Relaxed surfaces of TaON (Pca21)

Miller indices refer to the conventional cell with roughly a = 5.1 Å, b = 4.9 Å, c = 4.9 Å. A slab's termination, or an adsorbate's site, needn't be the most stable one. Unless it was free, the lattice is the bulk crystal's, which may come from another functional.

A (010) slab (12 N, 12 O and 12 Ta atoms), relaxed in r2SCAN:
36
Lattice="4.997 0 0 0 5.1234 0 0 0 28.8753" pbc="T T F"
O 4.819 1.045 7.473
O 2.321 1.517 7.473
Ta 1.306 0.356 8.602
Ta 3.804 2.205 8.602
N 0.063 3.755 9.24
N 2.561 3.93 9.24
N 0.05 1.28 9.937
N 2.548 1.282 9.937
Ta 1.283 2.802 10.608
Ta 3.782 4.883 10.608
O 3.231 3.244 11.651
O 0.732 4.442 11.651
O 3.27 0.66 12.366
O 0.771 1.901 12.366
Ta 1.305 0.193 13.396
Ta 3.804 2.369 13.396
N 0.077 3.785 14.202
N 2.575 3.9 14.202
N 0.077 1.223 14.673
N 2.575 1.338 14.673
Ta 1.305 2.755 15.479
Ta 3.804 4.93 15.479
O 3.27 3.222 16.51
O 0.771 4.463 16.51
O 3.231 0.682 17.224
O 0.732 1.88 17.224
Ta 1.283 0.24 18.267
Ta 3.782 2.322 18.267
N 0.05 3.842 18.938
N 2.548 3.843 18.938
N 0.063 1.193 19.636
N 2.561 1.368 19.636
Ta 1.306 2.918 20.274
Ta 3.804 4.767 20.274
O 4.819 3.606 21.402
O 2.321 4.079 21.402

A (111) slab (32 N, 32 O and 32 Ta atoms), relaxed in r2SCAN with the first 36 atoms held:
96
Lattice="7.0713 0 0 0.3527 12.2376 0 0 0 26.4354" pbc="T T F"
N 6.602 3.701 11.408
N 3.242 9.82 11.408
Ta 4.914 2.453 11.772
Ta 1.555 8.572 11.772
Ta 6.981 5.628 11.935
Ta 3.621 11.747 11.935
Ta 1.149 2.593 11.969
Ta 4.861 8.711 11.969
Ta 3.215 5.768 12.132
Ta 6.927 11.886 12.132
O 1.511 0.382 12.158
O 5.223 6.501 12.158
N 1.655 4.557 12.619
N 5.367 10.675 12.619
N 6.474 1.59 12.751
N 3.115 7.709 12.751
O 4.317 3.963 12.896
O 0.957 10.082 12.896
O 3.813 1.131 13.218
O 0.453 7.25 13.218
N 1.528 2.446 13.962
O 6.618 4.712 13.955
N 5.24 8.565 13.962
O 3.259 10.83 13.955
N 3.242 5.739 14.292
N 6.954 11.858 14.292
Ta 1.555 4.491 14.655
Ta 5.267 10.61 14.655
Ta 6.981 1.548 14.819
Ta 3.621 7.666 14.819
Ta 4.861 4.631 14.852
Ta 1.501 10.749 14.852
Ta 3.215 1.687 15.016
O 5.223 2.42 15.042
Ta 6.927 7.806 15.016
O 1.864 8.539 15.042
O 0.268 2.469 7.848
N 4.958 4.523 8.147
N 1.517 10.747 8.134
O 6.106 0.296 8.269
N 2.891 1.772 8.285
O 2.946 6.674 8.256
N 6.607 7.763 8.278
Ta 1.079 0.787 8.642
O 4.983 10.343 8.783
Ta 5.067 6.594 8.896
Ta 3.412 3.648 9.042
O 1.54 4.479 9.001
Ta 7.113 9.77 8.998
Ta 4.459 0.64 9.116
Ta 6.587 3.681 9.13
Ta 1.239 6.719 9.092
Ta 3.125 10.07 9.305
N 5.035 2.501 9.717
N 1.633 8.689 9.693
N 6.53 5.716 9.859
N 3.031 11.946 9.858
O 4.354 7.933 10.062
O 0.583 1.672 10.192
O 3.815 5.1 10.397
O 7.311 11.055 10.42
N 4.878 0.393 11.048
O 2.895 2.654 11.033
N 1.557 6.54 11.052
O 6.614 8.667 11.113
N 1.698 0.45 15.471
N 5.346 6.604 15.529
N 3.128 3.628 15.619
N 6.792 9.724 15.639
O 0.978 6.027 15.759
O 4.748 12.156 15.771
O 0.471 3.227 16.058
O 4.094 9.428 16.079
O 6.649 0.751 16.747
N 5.344 4.433 16.784
O 3.214 6.83 16.823
N 1.732 10.651 16.908
N 6.931 7.703 17.146
N 3.27 1.654 17.175
Ta 1.735 0.466 17.538
Ta 5.237 6.461 17.636
Ta 4.934 0.55 17.701
Ta 3.816 3.664 17.724
Ta 1.388 6.573 17.696
Ta 7.342 9.615 17.664
Ta 7.028 3.556 17.881
O 1.916 4.385 17.944
Ta 3.409 9.612 17.898
O 6.306 11.054 18.358
N 3.622 11.55 18.402
N 5.31 2.409 18.481
N 6.904 5.512 18.484
O 4.724 8.317 18.452
N 1.805 8.548 18.525
O 0.971 1.905 18.556
O 4.155 5.287 18.806

A (100) slab (12 N, 12 O and 12 Ta atoms), relaxed in r2SCAN:
36
Lattice="4.8739 0 0 0 4.997 0 0 0 30.0938" pbc="T T F"
N 2.431 2.531 7.493
O 0 0.209 7.873
Ta 1.36 3.725 8.524
Ta 3.547 1.411 8.621
O 4.666 2.906 9.267
N 2.386 0.052 9.559
N 2.303 2.565 10.069
O 4.679 0.487 10.549
Ta 3.529 3.794 11.049
Ta 1.394 1.28 11.287
O 0.29 3.048 11.833
N 2.589 0.024 12.295
N 2.615 2.528 12.614
O 0.297 0.584 13.118
Ta 1.385 3.753 13.628
Ta 3.511 1.266 13.885
O 4.593 3.091 14.408
N 2.289 0.022 14.904
N 2.289 2.521 15.19
O 4.593 0.593 15.686
Ta 3.511 3.764 16.209
Ta 1.385 1.255 16.466
O 0.297 3.083 16.976
N 2.615 0.029 17.48
N 2.589 2.522 17.799
O 0.29 0.549 18.26
Ta 1.394 3.779 18.807
Ta 3.529 1.296 19.045
O 4.679 2.986 19.545
N 2.303 0.067 20.025
N 2.386 2.55 20.535
O 4.666 0.407 20.827
Ta 3.547 3.909 21.473
Ta 1.36 1.227 21.569
O 0 2.708 22.221
N 2.431 0.033 22.6
